Relaxed structures: C2/m Y2Si2O7(110) on R-3m KHoS2(0001)

3 cells of Y2Si2O7(110) on 6 of KHoS2(0001), with [1-1-2] along [1-210]; the film is strained by +2.9% and +1.8% in the plane and −2.0% along its normal. The learned potential PET-MAD placed the film on the substrate, for up to three pairs of terminations. DFT then relaxed up to 6 Å on each side of the interface, with the rest of the substrate held and the rest of the film rigid, and the same atoms of each slab alone.

The interface (18 Ho, 18 K, 84 O, 36 S, 24 Si and 24 Y atoms), relaxed in r2SCAN+rVV10:
204
Lattice="-7.9991 0 0 -1.9998 -10.3911 0 0 0 57.6" pbc="T T F"
K -8.024 -6.943 7.232
K -2.024 -3.479 7.232
K -4.024 -0.015 7.232
S -6.005 -8.084 9.082
S -1.997 -8.079 9.117
S -8.005 -4.621 9.082
S -3.997 -4.615 9.117
S -5.997 -1.152 9.117
S -2.006 -1.157 9.082
Ho -8.02 -9.248 10.613
Ho -3.986 -9.231 10.571
Ho -5.986 -5.767 10.571
Ho -2.02 -5.784 10.613
Ho -7.986 -2.304 10.571
Ho -4.02 -2.32 10.613
S -5.986 -10.381 12.092
S -7.985 -6.918 12.092
S -4.015 -6.935 12.093
S -6.014 -3.471 12.093
S -1.986 -3.454 12.092
S -0.015 -0.007 12.093
K -5.999 -8.082 14.227
K -2 -8.082 14.227
K -7.999 -4.618 14.227
K -4 -4.618 14.227
K -5.999 -1.155 14.227
K -2 -1.155 14.227
S -7.999 -9.237 16.388
S -4 -9.237 16.388
S -5.999 -5.773 16.388
S -2 -5.773 16.388
S -7.999 -2.309 16.388
S -4 -2.309 16.388
Ho -7.999 -6.927 17.863
Ho -4 -6.927 17.863
Ho -5.999 -3.464 17.863
Ho -2 -3.464 17.863
Ho -4 0 17.863
Ho 0 0 17.863
S -5.999 -8.082 19.338
S -2 -8.082 19.338
S -7.999 -4.618 19.338
S -4 -4.618 19.338
S -5.999 -1.155 19.338
S -2 -1.155 19.338
K -7.999 -9.237 21.499
K -4 -9.237 21.499
K -5.999 -5.773 21.499
K -2 -5.773 21.499
K -7.999 -2.309 21.499
K -4 -2.309 21.499
S -7.968 -6.904 23.601
S -7.996 -0.026 23.62
S -5.975 -10.382 23.709
S -4.047 -6.883 23.65
S -2.039 -3.453 23.704
S -5.954 -3.443 23.675
Ho -2.006 -8.07 24.956
Ho -7.953 -4.593 25.12
Ho -6.009 -8.021 25.169
Ho -4.049 -4.614 25.24
Ho -1.969 -1.157 25.169
Ho -5.99 -1.137 25.16
S -8.087 -9.173 26.513
S -1.974 -5.789 26.481
S -3.933 -9.209 26.618
S -7.938 -2.273 26.551
S -6.06 -5.783 26.703
S -3.981 -2.297 26.817
K -6.138 -10.056 28.43
K -1.67 -3.608 28.384
K -2.001 -7.831 28.459
O -7.628 -8.622 30.388
O -4.279 -5.221 30.358
O -1.027 -1.792 30.392
O -3.666 -7.975 30.57
O -8.36 -4.47 30.665
O -4.971 -0.922 30.655
Y -7.452 -6.472 30.805
Y -4.4 -3.08 30.752
Y -3.014 -10.078 30.857
Si -4.12 -6.566 31.246
Si -7.547 -9.955 31.322
Si -0.915 -3.103 31.34
O -9.094 -10.143 31.909
O -2.482 -3.255 31.888
O -5.628 -6.716 31.956
O -3.057 -6.262 32.466
O -6.578 -9.634 32.628
O -7.956 -2.764 32.641
O -5.226 -3.285 32.743
O -3.858 -10.219 32.811
O -8.387 -6.758 32.785
Si -1.858 -6.615 33.517
Si -5.303 -10.068 33.577
Si -6.638 -3.143 33.563
Y -3.026 -3.338 34.042
Y -9.679 -10.25 34.071
Y -6.348 -6.813 34.064
O -2.221 -8.013 34.295
O -6.915 -4.559 34.322
O -3.611 -1.104 34.301
O -1.911 -5.298 34.506
O -5.282 -8.78 34.592
O -6.611 -1.833 34.553
O -8.116 -9.688 35.644
O -4.783 -6.225 35.644
O -1.45 -2.761 35.644
O -7.846 -6.962 35.687
O -4.514 -3.499 35.687
O -1.181 -0.035 35.687
Y -3.712 -8.217 36.034
Y -8.378 -4.753 36.034
Y -5.045 -1.29 36.034
Si -8.198 -8.31 36.535
Si -4.865 -4.846 36.535
Si -1.532 -1.383 36.535
O -1.676 -8.187 37.233
O -6.343 -4.723 37.233
O -3.01 -1.259 37.233
O -7.029 -8.404 37.679
O -3.696 -4.94 37.679
O -0.363 -1.476 37.679
O -4.381 -8.627 38.12
O -1.048 -5.163 38.12
O -5.714 -1.699 38.12
Si -5.858 -8.506 38.82
Si -2.525 -5.042 38.82
Si -7.191 -1.578 38.82
Y -2.345 -8.6 39.319
Y -7.011 -5.136 39.319
Y -3.678 -1.673 39.319
O -6.21 -9.856 39.664
O -5.941 -7.13 39.715
O -2.877 -6.392 39.664
O -2.608 -3.666 39.715
O -7.543 -2.929 39.664
O -7.274 -0.202 39.715
O -8.785 -8.066 40.92
O -5.452 -4.603 40.92
O -2.119 -1.139 40.92
O -3.849 -8.804 40.964
O -8.516 -5.34 40.964
O -5.183 -1.877 40.964
Y -7.714 -10.059 41.31
Y -4.381 -6.595 41.31
Y -1.048 -3.131 41.31
Si -4.201 -10.152 41.812
Si -8.867 -6.688 41.812
Si -5.534 -3.224 41.812
O -5.678 -10.029 42.51
O -2.346 -6.565 42.51
O -7.012 -3.101 42.51
O -3.032 -10.245 42.955
O -7.698 -6.782 42.955
O -4.365 -3.318 42.955
O -5.05 -7.005 43.397
O -1.717 -3.541 43.397
O -6.383 -0.077 43.397
Si -9.86 -10.347 44.097
Si -6.527 -6.884 44.097
Si -3.194 -3.42 44.097
Y -3.014 -6.978 44.595
Y -7.68 -3.514 44.595
Y -4.347 -0.051 44.595
O -6.879 -8.234 44.941
O -3.546 -4.77 44.941
O -8.212 -1.307 44.941
O -1.944 -8.971 44.991
O -6.61 -5.507 44.991
O -3.277 -2.044 44.991
O -4.776 -9.889 46.093
O -1.443 -6.425 46.093
O -6.109 -2.961 46.093
O -4.46 -7.178 46.325
O -1.127 -3.714 46.325
O -5.793 -0.25 46.325
Y -8.383 -8.403 46.577
Y -5.051 -4.94 46.577
Y -1.717 -1.476 46.577
Si -4.798 -8.582 47.088
Si -1.465 -5.118 47.088
Si -6.131 -1.654 47.088
O -6.279 -8.415 47.792
O -2.946 -4.952 47.792
O -7.612 -1.488 47.792
O -3.609 -8.946 48.154
O -8.275 -5.482 48.154
O -4.942 -2.019 48.154
O -9.034 -8.513 48.717
O -5.701 -5.05 48.717
O -2.368 -1.586 48.717
Si -2.562 -8.638 49.413
Si -7.229 -5.174 49.413
Si -3.896 -1.71 49.413
Y -7.104 -8.639 49.755
Y -3.771 -5.175 49.755
Y -0.438 -1.711 49.755
O -3.046 -7.233 50.068
O -7.712 -3.77 50.068
O -4.379 -0.306 50.068
O -2.429 -9.988 50.312
O -7.095 -6.525 50.312
O -3.762 -3.061 50.312

The strained slab of C2/m Y2Si2O7(110) alone (84 O, 24 Si and 24 Y atoms), relaxed in r2SCAN+rVV10:
132
Lattice="-7.9991 0 0 -1.9998 -10.3911 0 0 0 33.6" pbc="T T F"
O -7.65 -8.621 6.827
O -4.316 -5.157 6.827
O -0.984 -1.694 6.828
O -3.679 -7.904 7.059
O -8.345 -4.44 7.059
O -5.013 -0.976 7.059
Y -2.955 -9.966 7.353
Y -7.621 -6.502 7.353
Y -4.288 -3.038 7.353
Si -7.506 -9.972 7.72
Si -4.173 -6.508 7.72
Si -0.84 -3.045 7.72
O -9.034 -10.116 8.405
O -5.701 -6.652 8.405
O -2.368 -3.188 8.405
O -6.471 -9.661 8.984
O -3.138 -6.197 8.984
O -7.804 -2.733 8.984
O -3.791 -10.193 9.314
O -8.457 -6.729 9.314
O -5.124 -3.265 9.314
Si -5.265 -10.035 10.03
Si -1.932 -6.571 10.03
Si -6.598 -3.107 10.03
Y -9.675 -10.219 10.544
Y -6.342 -6.755 10.544
Y -3.009 -3.292 10.544
O -2.265 -7.978 10.789
O -6.931 -4.514 10.789
O -3.598 -1.05 10.789
O -5.283 -8.73 11.029
O -1.95 -5.267 11.03
O -6.616 -1.803 11.029
O -8.119 -9.648 12.129
O -4.786 -6.184 12.129
O -1.453 -2.72 12.129
O -3.183 -10.385 12.173
O -7.849 -6.922 12.173
O -4.516 -3.458 12.173
Y -3.715 -8.177 12.52
Y -8.381 -4.713 12.52
Y -5.048 -1.249 12.52
Si -8.201 -8.269 13.021
Si -4.868 -4.806 13.021
Si -1.535 -1.342 13.021
O -1.679 -8.146 13.719
O -6.345 -4.682 13.719
O -3.012 -1.219 13.719
O -7.032 -8.363 14.165
O -3.699 -4.899 14.165
O -0.366 -1.436 14.165
O -4.384 -8.586 14.606
O -1.051 -5.122 14.606
O -5.717 -1.659 14.606
Si -5.861 -8.465 15.306
Si -2.528 -5.001 15.306
Si -7.194 -1.538 15.306
Y -2.347 -8.559 15.805
Y -7.014 -5.096 15.805
Y -3.681 -1.632 15.805
O -6.213 -9.816 16.15
O -2.88 -6.352 16.15
O -7.546 -2.888 16.15
O -5.944 -7.089 16.2
O -2.611 -3.625 16.2
O -7.277 -0.161 16.2
O -3.852 -8.763 17.449
O -8.788 -8.026 17.406
O -8.518 -5.3 17.449
O -5.455 -4.562 17.406
O -5.185 -1.836 17.449
O -2.122 -1.098 17.406
Y -7.717 -10.018 17.796
Y -4.384 -6.554 17.796
Y -1.051 -3.091 17.796
Si -4.204 -10.111 18.297
Si -8.87 -6.647 18.297
Si -5.537 -3.183 18.297
O -5.681 -9.988 18.995
O -2.348 -6.524 18.995
O -7.014 -3.06 18.995
O -3.035 -10.205 19.441
O -7.701 -6.741 19.441
O -4.368 -3.277 19.441
O -5.053 -6.964 19.882
O -1.72 -3.5 19.882
O -6.386 -0.037 19.882
Si -9.863 -10.307 20.582
Si -6.53 -6.843 20.582
Si -3.197 -3.379 20.582
Y -3.017 -6.937 21.081
Y -7.683 -3.474 21.081
Y -4.35 -0.01 21.081
O -6.882 -8.193 21.426
O -3.549 -4.73 21.426
O -8.215 -1.266 21.426
O -1.947 -8.93 21.477
O -6.613 -5.467 21.477
O -3.28 -2.003 21.477
O -4.779 -9.848 22.579
O -1.446 -6.384 22.579
O -6.112 -2.92 22.579
O -4.463 -7.137 22.811
O -1.13 -3.673 22.811
O -5.796 -0.209 22.811
Y -8.386 -8.363 23.062
Y -5.053 -4.899 23.062
Y -1.72 -1.435 23.062
Si -4.801 -8.541 23.574
Si -1.468 -5.077 23.574
Si -6.134 -1.614 23.574
O -6.281 -8.375 24.278
O -2.948 -4.911 24.278
O -7.614 -1.447 24.278
O -3.612 -8.905 24.639
O -8.278 -5.442 24.639
O -4.945 -1.978 24.639
O -9.037 -8.473 25.203
O -5.704 -5.009 25.203
O -2.371 -1.545 25.203
Si -2.565 -8.597 25.899
Si -7.231 -5.133 25.899
Si -3.898 -1.67 25.899
Y -7.107 -8.598 26.241
Y -3.774 -5.134 26.241
Y -0.441 -1.671 26.241
O -3.048 -7.193 26.553
O -7.715 -3.729 26.553
O -4.382 -0.265 26.553
O -2.431 -9.948 26.798
O -7.098 -6.484 26.798
O -3.765 -3.02 26.798
